Relaxed structures from a DFT study of these cases:
- a Si dangling bond (backed by one Ge, one O and one Si) with added OH near the interface of HfO2/SiO2 on Si0.5Ge0.5(001) strained to Si
- a Si dangling bond (backed by one Ge, one O and one Si) near the interface of HfO2/SiO2 on Si0.5Ge0.5(001) strained to Si

They can include metastable forms and reference structures, such as a clean host or a free molecule. Learned potentials proposed many of the starting structures, and made any amorphous part.

A periodic cell (Ge40H4Hf33O131Si82), relaxed in r2SCAN:
290
Lattice="10.8885 0 0 0 10.8885 0 1.0953 -0.3708 38.3968" pbc="T T T"
O 2.849 2.736 0.003
O 8.314 8.114 0.051
Si 9.463 9.262 0.143
Si 4.035 3.85 0.165
Si 1.971 7.043 0.244
Si 4.038 9.425 0.23
Si 1.596 1.729 0.27
Si 7.214 6.957 0.348
Si 7.486 1.798 0.429
Si 9.119 3.606 0.437
Si 0.205 8.097 1.44
Si 2.834 0.081 1.495
Si 5.647 2.739 1.544
Ge 5.603 8.213 1.533
Si 8.477 0.033 1.572
Si 3.028 5.478 1.579
Ge 0.074 2.785 1.676
Si 8.309 5.4 1.681
Si 4.255 1.37 2.911
Si 9.763 6.78 2.938
Ge 1.543 9.505 2.887
Ge 7.017 9.591 2.944
Ge 1.554 4.184 2.978
Ge 4.319 6.828 3.032
Ge 9.753 1.307 3.11
Ge 6.931 4.079 3.067
Si 5.585 0.013 4.345
Si 2.917 2.734 4.306
Si 8.386 8.159 4.296
Si 8.36 2.724 4.42
Si 0.173 5.479 4.408
Si 2.925 8.213 4.358
Ge 5.636 5.473 4.5
Ge 0.259 10.828 4.454
Ge 6.981 1.346 5.761
Ge 1.617 1.399 5.806
Ge 4.191 4.078 5.801
Si 9.726 4.088 5.791
Ge 1.574 6.833 5.759
Ge 7.069 6.866 5.827
Si 4.275 9.541 5.776
Ge 9.676 9.491 5.792
Si 2.957 0.01 7.193
Si 8.356 0.014 7.174
Ge 5.62 2.725 7.185
Si 11.063 2.723 7.188
Si 8.401 5.442 7.197
Si 2.904 5.492 7.197
Si 5.619 8.189 7.192
Ge 11.076 8.15 7.212
Ge 4.273 1.372 8.634
Si 9.701 1.356 8.567
Ge 1.56 4.103 8.575
Ge 7.005 4.104 8.596
Si 4.278 6.808 8.583
Ge 1.572 9.547 8.597
Ge 7.025 9.535 8.587
Ge 9.702 6.798 8.65
Ge 5.681 0.017 10.04
Si 11.009 -0.029 9.956
Si 8.347 2.693 9.969
Si 2.956 2.803 9.996
Si 5.608 5.447 9.987
Si 2.95 8.168 9.976
Si 8.364 8.195 10.036
Ge 11.088 5.432 10.058
Ge 1.558 1.351 11.223
Si 4.318 4.114 11.444
Ge 9.629 4.062 11.406
Ge 1.597 6.848 11.427
Ge 6.979 6.801 11.388
Ge 4.305 9.508 11.414
Si 9.694 9.541 11.446
Ge 7.043 1.387 11.499
Si 2.93 0.08 12.65
Ge 11.05 2.614 12.681
Si 2.989 5.503 12.81
Si 8.309 5.464 12.818
Si 11.058 8.183 12.805
Si 8.344 -0.05 12.917
Si 5.638 2.744 12.884
Ge 5.669 8.155 12.912
Ge 1.568 4.04 13.967
Ge 1.619 9.601 14.042
Si 4.252 1.311 14.159
Si 9.694 6.818 14.17
Ge 9.749 1.294 14.258
Ge 6.984 4.123 14.323
Ge 4.202 6.867 14.383
Ge 7.033 9.518 14.47
Si 10.963 5.224 15.298
Si 2.642 2.506 15.37
Si 0.545 0.189 15.512
Si 8.746 3.008 15.503
Si 3.267 8.784 15.534
Si 5.057 10.432 15.514
Si 5.841 5.765 15.656
Si 8.252 7.831 15.768
O 1.571 1.394 15.918
O 9.881 4.132 15.948
O 7.049 6.779 16.084
O 1.148 5.921 16.322
O 3.087 3.294 16.722
O 8.207 2.244 16.842
H 5.301 0.023 16.906
O 11.203 10.28 16.932
O 2.513 8.713 17.021
O 5.13 5.41 17.075
H 0.861 6.411 17.098
O 8.932 8.062 17.26
Si 1.297 9.383 17.878
Si 7.88 2.731 18.348
Si 2.612 3.356 18.268
O 6.491 3.552 18.254
O 10.085 5.911 18.316
O 1.087 3.94 18.426
Si 5.321 4.645 18.473
Si 9.795 7.499 18.521
O 11.253 8.212 18.511
O 9.243 3.484 18.847
O 2.703 1.867 18.876
O 3.836 4.189 18.966
Si 10.534 4.483 18.989
O 1.948 10.244 19.08
O 7.485 1.495 19.286
O 5.945 5.58 19.641
Si 2.087 0.767 19.869
O 9.027 7.747 19.952
O 0.594 1.313 20.236
O 6.695 10.077 20.312
Si 7.56 0.552 20.583
O 10.752 4.76 20.556
O 9.158 0.268 20.77
Si 6.407 5.195 21.147
O 2.96 0.599 21.213
Si 10.413 1.05 21.392
O 7.854 4.54 21.409
Si 9.224 8.002 21.552
Hf 6.023 8.81 21.645
O 5.31 4.158 21.781
O 6.41 6.671 21.845
O 10.401 8.96 21.9
O 7.101 1.221 21.972
O 3.282 5.766 21.995
O 10.052 2.431 22.238
Hf 9.741 4.476 22.164
O 4.171 8.241 22.21
O 9.346 6.592 22.404
O 7.887 8.584 22.38
O 2.872 3.153 22.508
Si 3.912 4.374 22.531
O 1.575 7.702 22.481
O 11.061 0.288 22.671
Si 3.04 7.193 22.701
O 5.417 10.288 22.906
Hf 3.172 1.045 23.127
O 11.317 4.826 23.478
Hf 0.717 9.241 23.451
O 2.606 9.963 23.618
Hf 7.609 6.649 23.665
Hf 6.604 0.861 23.864
O 4.929 1.97 23.915
O 1.61 1.82 24.068
O 6.496 5.021 24.149
O 3.863 4.612 24.186
Hf 10.457 1.546 24.295
O 8.431 1.991 24.336
O 8.885 4.876 24.278
O 3.373 7.218 24.376
O 5.907 7.629 24.369
Hf 1.868 3.836 24.506
Hf 4.463 9.205 24.456
O 11.488 7.836 24.988
Hf 10.456 6.041 25.066
O 8.758 7.463 25.118
O 10.658 10.605 25.064
O 6.245 10.159 25.22
Hf 7.527 3.616 25.342
Hf 5.066 5.935 25.314
O 3.74 0.346 25.384
O 11.022 3.083 25.59
O 1.406 5.489 25.799
O 6.606 1.681 25.876
Hf 4.568 2.208 26.053
O 2.742 3.016 26.229
O 5.613 4.021 26.258
Hf 2.182 7.325 26.339
O 3.742 8.781 26.359
O 6.727 6.279 26.651
O 3.786 6.033 26.837
O 9.815 6.001 26.939
O 8.627 9.776 26.852
Hf 6.842 -0.239 27.086
Hf 8.324 7.593 27.114
Hf 10.546 10.424 27.119
O 1.479 0.78 27.174
O 8.022 3.763 27.233
O 1.306 9.125 27.197
Hf 3.044 10.48 27.234
O 9.948 1.457 27.358
Hf 0.964 2.72 27.488
O 4.717 0.892 27.679
O 6.519 8.82 27.883
Hf 6.535 4.92 28.219
O 1.971 6.91 28.4
O 9.998 7.951 28.35
O 7.292 1.138 28.518
O 10.415 3.918 28.529
O 2.267 3.797 28.646
Hf 8.902 2.499 28.705
O 4.931 3.669 28.777
Hf 3.403 5.478 28.82
O 8.047 6.178 28.876
Hf 9.979 5.859 29.081
O 5.251 6.39 29.174
O 2.794 9.727 29.195
O 10.646 10.339 29.202
Hf 0.858 8.516 29.308
Hf 5.625 1.885 29.533
O 0.952 1.871 29.671
O 7.325 3.474 29.73
Hf 5.792 8.33 29.715
O 5.438 10.487 29.985
O 3.756 1.51 30.221
O 11.094 6.939 30.442
Hf 2.384 2.973 30.526
O 9.305 1.885 30.598
O 2.935 5.116 30.707
O 7.408 8.202 30.694
Hf 3.635 10.366 30.846
Hf 10.926 0.494 30.912
O 9.561 4.671 31.061
O 4.428 8.471 31.211
O 0.941 9.364 31.215
O 5.874 2.512 31.564
Hf 7.954 3.247 31.722
O 1.973 0.86 31.925
O 1.08 3.692 31.973
Si 10.601 4.505 32.278
Si 7.735 8.404 32.263
O 3.524 3.382 32.397
O 7.1 4.931 32.401
O 9.195 7.843 32.53
Hf 11.188 7.871 32.472
O 9.904 0.095 32.6
O 2.417 7.215 32.585
O 7.485 9.953 32.63
Si 4.856 2.604 32.841
Hf 2.537 5.187 32.784
O 7.827 1.706 32.949
O 11.257 5.814 32.947
O 3.238 9.839 33.02
O 6.523 7.592 33.081
Si 8.43 0.247 33.243
O 4.287 1.118 33.206
Si 2.773 0.477 33.313
O 4.748 5.945 33.264
Hf 4.079 7.953 33.283
O 9.783 3.58 33.373
Si 6.398 5.939 33.416
O 5.46 3.322 34.175
O 11.216 8.721 34.263
O 1.946 0.776 34.63
O 2.462 5.196 34.744
O 7.206 5.84 34.831
O 8.283 0.064 34.865
Si 10.002 3.43 35.037
O 3.44 7.612 35.14
O 11.526 2.875 35.383
O 3.504 2.54 35.649
O 8.802 2.51 35.57
O 9.668 4.914 35.567
O 9.28 7.465 35.571
Si 5.132 2.797 35.703
Si 10.778 8.136 35.695
O 6.212 1.564 35.831
Si 1.976 1.951 35.758
Si 8.514 6.052 35.785
Si 2.465 6.448 35.765
Si 7.825 1.24 35.874
O 11.846 6.975 36.051
O 10.839 9.211 36.944
O 5.466 3.791 36.955
O 1.887 1.248 37.215
O 2.889 5.877 37.228
O 7.912 5.951 37.29
O 8.158 0.778 37.375
H 5.74 9.603 37.384
H 10.688 3.651 37.499
O 4.012 7.936 38.207

A periodic cell (Ge40H4Hf33O131Si82), relaxed in r2SCAN:
290
Lattice="10.8885 0 0 0 10.8885 0 1.0953 -0.3708 38.3968" pbc="T T T"
O 2.839 2.743 0
O 8.303 8.121 0.048
Si 9.454 9.267 0.138
Si 4.027 3.855 0.161
Si 1.962 7.048 0.239
Si 4.028 9.431 0.226
Si 1.587 1.734 0.265
Si 7.205 6.963 0.342
Si 7.477 1.803 0.425
Si 9.11 3.611 0.433
Si 0.195 8.101 1.435
Si 2.823 0.086 1.491
Si 5.638 2.743 1.54
Ge 5.593 8.218 1.528
Si 8.468 0.038 1.568
Si 3.018 5.483 1.575
Ge 0.064 2.79 1.672
Si 8.299 5.405 1.676
Si 4.244 1.375 2.906
Si 9.751 6.785 2.933
Ge 1.531 9.511 2.882
Ge 7.006 9.596 2.939
Ge 1.542 4.19 2.974
Ge 4.308 6.834 3.028
Ge 9.742 1.313 3.107
Ge 6.92 4.084 3.062
Si 5.573 0.019 4.34
Si 2.905 2.739 4.301
Si 8.375 8.164 4.291
Si 8.348 2.73 4.416
Si 0.16 5.485 4.403
Si 2.912 8.218 4.353
Ge 0.247 10.833 4.45
Ge 5.625 5.478 4.495
Ge 1.605 1.405 5.802
Ge 6.968 1.352 5.755
Ge 4.179 4.084 5.796
Si 9.712 4.094 5.786
Ge 1.559 6.84 5.754
Ge 7.057 6.871 5.822
Si 4.262 9.548 5.771
Ge 9.664 9.496 5.787
Si 2.944 0.016 7.19
Si 8.342 0.019 7.167
Ge 5.607 2.731 7.181
Si 11.049 2.73 7.181
Si 8.387 5.448 7.194
Si 2.889 5.497 7.189
Si 5.606 8.194 7.186
Ge 11.064 8.157 7.209
Ge 4.26 1.378 8.632
Si 9.686 1.363 8.557
Ge 1.546 4.108 8.569
Ge 6.989 4.11 8.594
Si 4.261 6.814 8.573
Ge 9.689 6.804 8.647
Ge 7.011 9.541 8.581
Ge 1.559 9.555 8.596
Si 10.995 -0.015 9.95
Ge 5.669 0.022 10.037
Si 8.334 2.696 9.963
Si 2.939 2.808 9.991
Si 5.583 5.452 9.979
Si 2.939 8.173 9.971
Si 8.349 8.203 10.029
Ge 11.075 5.437 10.054
Ge 1.542 1.361 11.225
Si 4.295 4.12 11.443
Ge 9.616 4.064 11.399
Ge 6.952 6.81 11.372
Ge 1.585 6.854 11.422
Ge 4.291 9.515 11.411
Si 9.679 9.555 11.434
Ge 7.03 1.392 11.496
Si 2.912 0.082 12.648
Ge 11.039 2.627 12.688
Si 2.969 5.508 12.817
Si 8.278 5.464 12.789
Si 11.047 8.2 12.786
Si 8.334 -0.042 12.916
Si 5.618 2.748 12.875
Ge 5.661 8.168 12.91
Ge 1.547 4.054 13.995
Ge 1.606 9.602 14.045
Si 9.658 6.834 14.113
Si 4.238 1.312 14.152
Ge 9.745 1.297 14.261
Ge 6.966 4.125 14.309
Ge 4.196 6.876 14.38
Ge 7.029 9.523 14.475
Si 10.898 5.261 15.267
Si 2.632 2.505 15.368
Si 0.539 0.188 15.522
Si 8.725 3.011 15.491
Si 3.255 8.787 15.539
Si 5.047 10.435 15.512
Si 5.84 5.772 15.647
Si 8.26 7.827 15.763
O 1.565 1.396 15.929
O 9.839 4.158 15.932
O 7.05 6.78 16.076
O 0.848 6.198 16.323
O 3.085 3.312 16.713
O 8.2 2.242 16.833
H 5.287 0.033 16.902
O 11.203 10.27 16.935
H 1.403 5.769 16.981
O 2.518 8.711 17.031
O 5.131 5.41 17.069
O 8.958 8.047 17.242
Si 1.292 9.369 17.888
Si 7.904 2.726 18.346
Si 2.629 3.363 18.267
O 6.532 3.581 18.259
O 1.123 4.033 18.367
O 10.024 5.894 18.398
Si 5.346 4.655 18.47
Si 9.811 7.494 18.519
O 11.246 8.239 18.57
O 9.293 3.433 18.839
O 2.677 1.883 18.877
O 3.861 4.181 18.96
Si 10.544 4.481 19.001
O 1.959 10.254 19.069
O 7.482 1.496 19.281
O 5.945 5.598 19.64
Si 2.079 0.767 19.868
O 9.013 7.777 19.941
O 0.587 1.313 20.235
O 6.69 10.083 20.311
Si 7.557 0.557 20.581
O 10.802 4.689 20.57
O 9.152 0.27 20.775
Si 6.417 5.199 21.142
O 2.959 0.608 21.207
Si 10.41 1.05 21.396
O 7.865 4.539 21.386
Si 9.221 8.008 21.537
Hf 6.028 8.811 21.642
O 5.32 4.162 21.776
O 6.418 6.671 21.845
O 10.399 8.959 21.906
O 7.096 1.23 21.968
O 3.289 5.768 21.991
O 10.047 2.427 22.248
Hf 9.748 4.476 22.162
O 4.176 8.242 22.207
O 9.343 6.59 22.383
O 7.888 8.589 22.381
O 2.879 3.157 22.504
Si 3.922 4.376 22.527
O 1.579 7.702 22.478
O 11.066 0.289 22.67
Si 3.044 7.195 22.697
O 5.421 10.29 22.903
Hf 3.174 1.047 23.123
Hf 0.719 9.241 23.449
O 11.322 4.831 23.476
O 2.611 9.965 23.613
Hf 7.617 6.656 23.661
Hf 6.605 0.864 23.86
O 4.93 1.973 23.912
O 1.613 1.824 24.063
O 6.503 5.026 24.144
O 3.87 4.614 24.183
Hf 10.46 1.547 24.295
O 8.433 1.991 24.337
O 8.891 4.879 24.273
O 3.378 7.22 24.372
O 5.912 7.633 24.366
Hf 1.874 3.839 24.502
Hf 4.466 9.207 24.452
O 11.494 7.835 24.986
Hf 10.462 6.041 25.067
O 8.767 7.466 25.115
O 10.663 10.605 25.062
O 6.247 10.162 25.217
Hf 7.531 3.619 25.338
Hf 5.072 5.939 25.309
O 3.742 0.35 25.381
O 11.025 3.088 25.586
O 1.412 5.49 25.798
O 6.607 1.684 25.874
Hf 4.571 2.211 26.05
O 2.744 3.02 26.226
O 5.618 4.025 26.253
Hf 2.187 7.328 26.337
O 3.745 8.785 26.355
O 6.732 6.282 26.647
O 3.792 6.037 26.833
O 8.629 9.778 26.849
O 9.817 6.002 26.938
Hf 6.844 -0.236 27.083
Hf 8.327 7.597 27.111
Hf 10.549 10.426 27.116
O 1.481 0.784 27.172
O 8.026 3.767 27.23
O 1.309 9.128 27.194
Hf 3.046 10.484 27.229
O 9.95 1.46 27.353
Hf 0.966 2.724 27.483
O 4.719 0.896 27.677
O 6.521 8.823 27.88
Hf 6.538 4.924 28.215
O 10.001 7.954 28.346
O 1.975 6.913 28.397
O 7.294 1.141 28.515
O 10.417 3.921 28.527
O 2.269 3.799 28.643
Hf 8.904 2.502 28.701
O 4.933 3.672 28.771
Hf 3.407 5.479 28.816
O 8.05 6.181 28.873
Hf 9.981 5.861 29.079
O 5.253 6.393 29.171
O 2.797 9.731 29.191
O 10.647 10.342 29.199
Hf 0.861 8.519 29.304
Hf 5.626 1.888 29.529
O 0.951 1.875 29.668
O 7.326 3.477 29.726
Hf 5.793 8.333 29.711
O 5.439 10.492 29.983
O 3.757 1.515 30.217
O 11.096 6.943 30.438
Hf 2.384 2.976 30.522
O 9.305 1.889 30.595
O 2.936 5.119 30.703
O 7.408 8.206 30.69
Hf 3.637 10.37 30.842
Hf 10.926 0.497 30.909
O 9.561 4.676 31.057
O 4.429 8.475 31.208
O 0.941 9.368 31.212
O 5.874 2.516 31.561
Hf 7.954 3.251 31.717
O 1.973 0.864 31.921
O 1.079 3.697 31.969
Si 10.6 4.51 32.275
Si 7.734 8.408 32.259
O 3.523 3.385 32.394
O 7.099 4.935 32.396
O 9.195 7.846 32.526
Hf 11.187 7.875 32.468
O 9.904 0.099 32.597
O 2.416 7.219 32.581
O 7.485 9.957 32.627
Si 4.855 2.609 32.837
Hf 2.536 5.191 32.779
O 7.826 1.709 32.945
O 11.256 5.819 32.944
O 3.237 9.844 33.016
O 6.522 7.596 33.076
Si 8.429 0.251 33.239
O 4.286 1.123 33.203
Si 2.773 0.481 33.309
O 4.746 5.949 33.259
Hf 4.078 7.957 33.279
O 9.781 3.584 33.369
Si 6.396 5.943 33.411
O 5.458 3.328 34.172
O 11.214 8.726 34.259
O 1.944 0.78 34.625
O 2.461 5.2 34.74
O 7.203 5.843 34.826
O 8.28 0.068 34.861
Si 9.999 3.434 35.033
O 3.439 7.616 35.136
O 11.523 2.88 35.379
O 3.501 2.544 35.645
O 8.799 2.514 35.566
O 9.664 4.918 35.564
O 9.277 7.469 35.566
Si 5.128 2.801 35.698
Si 10.775 8.14 35.691
O 6.208 1.569 35.827
Si 1.972 1.956 35.753
Si 8.511 6.056 35.781
Si 2.462 6.453 35.761
Si 7.821 1.245 35.869
O 11.843 6.98 36.047
O 10.833 9.215 36.94
O 5.46 3.795 36.952
O 1.881 1.252 37.21
O 2.885 5.88 37.224
O 7.906 5.956 37.285
O 8.153 0.782 37.371
H 5.729 9.61 37.38
H 10.68 3.656 37.496
O 4.001 7.943 38.204

A periodic cell (Ge40H4Hf33O131Si82), relaxed in HSE06:
290
Lattice="10.8885 0 0 0 10.8885 0 1.0953 -0.3708 38.3968" pbc="T T T"
O 2.847 2.727 0.024
O 8.311 8.11 0.073
Si 4.029 3.84 0.174
Si 1.966 7.045 0.246
Si 9.459 9.254 0.152
Si 4.029 9.428 0.237
Si 1.597 1.719 0.279
Si 7.476 1.792 0.444
Si 7.209 6.956 0.354
Si 9.103 3.598 0.454
Si 0.199 8.09 1.446
Si 2.829 0.078 1.506
Ge 5.594 8.211 1.536
Si 8.47 0.026 1.575
Si 5.638 2.733 1.556
Si 3.019 5.474 1.577
Ge 0.066 2.778 1.678
Si 8.3 5.397 1.688
Si 4.247 1.365 2.919
Si 9.756 6.774 2.939
Ge 1.534 9.501 2.89
Ge 7.008 9.587 2.947
Ge 1.544 4.183 2.977
Ge 4.31 6.824 3.032
Ge 9.744 1.302 3.113
Ge 6.921 4.076 3.071
Si 5.575 0.009 4.346
Si 2.907 2.731 4.304
Si 8.378 8.154 4.293
Si 8.353 2.722 4.419
Si 0.16 5.474 4.407
Si 2.917 8.21 4.357
Ge 5.625 5.471 4.503
Ge 0.251 10.822 4.456
Ge 6.971 1.344 5.758
Ge 1.608 1.397 5.806
Ge 4.178 4.075 5.801
Si 9.715 4.085 5.789
Ge 1.562 6.831 5.755
Ge 7.061 6.864 5.826
Si 4.265 9.539 5.775
Ge 9.665 9.487 5.791
Si 2.949 0.008 7.191
Si 8.346 0.013 7.168
Ge 5.609 2.723 7.181
Si 11.05 2.723 7.182
Si 8.391 5.438 7.195
Si 2.891 5.491 7.192
Ge 11.066 8.147 7.209
Si 5.608 8.188 7.187
Ge 4.263 1.371 8.633
Si 9.689 1.356 8.557
Ge 1.548 4.101 8.569
Ge 6.992 4.102 8.594
Si 4.263 6.808 8.572
Ge 9.692 6.795 8.649
Ge 1.562 9.547 8.595
Ge 7.014 9.534 8.58
Si 10.996 -0.023 9.944
Ge 5.673 0.016 10.036
Si 8.337 2.688 9.96
Si 2.943 2.804 9.989
Si 5.584 5.446 9.974
Si 2.944 8.167 9.969
Si 8.352 8.197 10.027
Ge 11.08 5.429 10.055
Ge 1.545 1.354 11.217
Si 4.298 4.116 11.438
Ge 9.618 4.057 11.396
Ge 1.591 6.849 11.421
Ge 6.953 6.805 11.366
Ge 4.295 9.508 11.411
Si 9.682 9.55 11.429
Ge 7.034 1.386 11.496
Si 2.917 0.08 12.64
Ge 11.039 2.615 12.681
Si 2.979 5.505 12.813
Si 8.281 5.462 12.781
Si 11.047 8.195 12.779
Si 8.338 -0.053 12.911
Si 5.617 2.744 12.868
Ge 5.666 8.16 12.908
Ge 1.552 4.046 13.979
Ge 1.61 9.598 14.034
Si 4.24 1.308 14.145
Si 9.658 6.833 14.105
Ge 9.746 1.288 14.257
Ge 6.967 4.124 14.295
Ge 4.202 6.872 14.381
Ge 7.033 9.513 14.468
Si 10.896 5.252 15.246
Si 2.633 2.501 15.361
Si 0.546 0.184 15.513
Si 8.723 3.009 15.478
Si 3.262 8.787 15.527
Si 5.052 10.431 15.495
Si 5.851 5.768 15.646
Si 8.265 7.823 15.761
O 1.567 1.393 15.911
O 9.836 4.154 15.904
O 7.058 6.776 16.071
O 0.846 6.173 16.309
O 3.075 3.305 16.708
O 8.193 2.252 16.821
H 5.294 0.026 16.885
O 11.217 10.27 16.925
H 1.372 5.731 16.979
O 2.531 8.718 17.02
O 5.154 5.392 17.067
O 8.965 8.043 17.238
Si 1.306 9.372 17.876
Si 7.909 2.722 18.338
Si 2.625 3.366 18.26
O 6.528 3.559 18.278
O 1.126 4.046 18.367
O 10.036 5.904 18.405
Si 5.351 4.642 18.47
Si 9.823 7.502 18.515
O 11.257 8.245 18.556
O 9.292 3.446 18.817
O 2.661 1.892 18.878
O 3.862 4.178 18.946
Si 10.544 4.485 18.998
O 1.972 10.257 19.056
O 7.515 1.484 19.271
O 5.945 5.584 19.642
Si 2.076 0.766 19.861
O 9.036 7.79 19.939
O 0.58 1.289 20.233
O 6.69 10.084 20.303
Si 7.559 0.552 20.577
O 10.789 4.672 20.568
O 9.149 0.26 20.794
Si 6.41 5.194 21.146
O 2.956 0.618 21.198
Si 10.409 1.04 21.4
O 7.853 4.537 21.404
Si 9.223 8.001 21.538
Hf 6.027 8.805 21.627
O 5.308 4.168 21.783
O 6.407 6.667 21.843
O 10.389 8.947 21.943
O 7.087 1.227 21.957
O 3.283 5.775 22.005
O 10.051 2.418 22.248
Hf 9.741 4.47 22.165
O 4.183 8.243 22.213
O 9.336 6.58 22.374
O 7.882 8.571 22.367
O 2.876 3.168 22.516
Si 3.916 4.385 22.537
O 1.589 7.716 22.485
O 11.069 0.286 22.674
Si 3.049 7.203 22.706
O 5.447 10.27 22.906
Hf 3.161 1.053 23.114
O 11.306 4.822 23.485
Hf 0.727 9.244 23.461
O 2.624 9.973 23.612
Hf 7.612 6.653 23.657
Hf 6.606 0.864 23.851
O 4.918 1.951 23.906
O 1.608 1.833 24.056
O 3.869 4.619 24.189
O 6.503 5.027 24.158
Hf 10.463 1.553 24.292
O 8.431 1.995 24.337
O 8.885 4.88 24.274
O 3.382 7.227 24.377
O 5.913 7.625 24.379
Hf 1.871 3.844 24.511
Hf 4.474 9.209 24.456
O 11.494 7.838 24.993
Hf 10.457 6.043 25.067
O 8.764 7.453 25.114
O 10.669 10.618 25.069
O 6.248 10.172 25.223
Hf 7.527 3.621 25.347
Hf 5.075 5.935 25.323
O 3.739 0.346 25.397
O 11.031 3.08 25.593
O 1.407 5.496 25.792
O 6.601 1.692 25.858
Hf 4.567 2.201 26.04
O 2.742 3.017 26.224
O 5.615 4.022 26.262
Hf 2.189 7.329 26.343
O 3.74 8.789 26.356
O 6.731 6.279 26.661
O 3.787 6.041 26.84
O 9.816 6.005 26.941
O 8.638 9.776 26.852
Hf 6.855 -0.235 27.084
Hf 8.333 7.591 27.115
Hf 10.557 10.435 27.122
O 1.486 0.782 27.186
O 8.017 3.763 27.241
O 1.312 9.13 27.205
Hf 3.049 10.482 27.243
O 9.959 1.464 27.371
Hf 0.967 2.72 27.493
O 4.723 0.906 27.677
O 6.536 8.832 27.89
Hf 6.542 4.927 28.229
O 1.975 6.911 28.399
O 10.006 7.943 28.352
O 7.292 1.148 28.511
O 10.416 3.921 28.532
O 2.273 3.794 28.649
Hf 8.904 2.505 28.71
O 4.94 3.687 28.796
Hf 3.41 5.477 28.822
O 8.055 6.183 28.877
Hf 9.986 5.864 29.08
O 5.25 6.404 29.176
O 2.802 9.727 29.205
O 10.653 10.335 29.2
Hf 0.863 8.517 29.309
Hf 5.628 1.89 29.533
O 0.953 1.875 29.686
O 7.329 3.472 29.739
Hf 5.802 8.341 29.72
O 5.439 10.492 29.977
O 3.763 1.515 30.225
O 11.097 6.941 30.441
Hf 2.389 2.977 30.53
O 9.299 1.876 30.597
O 2.93 5.111 30.705
O 7.412 8.219 30.704
Hf 10.925 0.491 30.913
Hf 3.645 10.374 30.852
O 9.574 4.653 31.084
O 4.446 8.488 31.222
O 0.93 9.362 31.215
O 5.885 2.502 31.574
Hf 7.961 3.244 31.729
O 1.978 0.85 31.927
O 1.097 3.692 31.988
Si 10.616 4.496 32.296
Si 7.747 8.41 32.269
O 3.541 3.391 32.39
O 7.108 4.924 32.419
O 9.205 7.847 32.527
Hf 11.194 7.867 32.475
O 9.912 0.101 32.604
O 2.432 7.218 32.588
O 7.5 9.954 32.648
Si 4.86 2.603 32.843
Hf 2.549 5.191 32.785
O 11.274 5.813 32.943
O 7.845 1.707 32.958
O 3.248 9.844 33.023
O 6.542 7.592 33.085
O 4.282 1.122 33.204
Si 8.444 0.249 33.253
Si 2.775 0.476 33.316
O 4.767 5.957 33.272
Hf 4.092 7.957 33.288
O 9.813 3.578 33.4
Si 6.414 5.943 33.425
O 5.454 3.312 34.184
O 11.213 8.712 34.269
O 1.949 0.778 34.63
O 2.476 5.21 34.744
O 7.22 5.846 34.838
O 8.295 0.066 34.874
Si 10.019 3.424 35.061
O 3.456 7.621 35.144
O 11.54 2.87 35.415
O 8.822 2.499 35.584
O 9.669 4.903 35.591
O 9.296 7.453 35.586
O 3.512 2.522 35.663
Si 5.136 2.784 35.71
Si 10.788 8.131 35.703
O 6.225 1.562 35.83
Si 1.985 1.938 35.772
Si 8.522 6.048 35.799
Si 2.482 6.459 35.765
Si 7.836 1.239 35.882
O 11.866 6.983 36.056
O 5.465 3.769 36.968
O 10.839 9.2 36.956
O 1.902 1.224 37.221
O 2.9 5.887 37.228
O 7.912 5.954 37.298
O 8.153 0.783 37.386
H 5.724 9.606 37.39
H 10.661 3.639 37.513
O 3.996 7.946 38.227
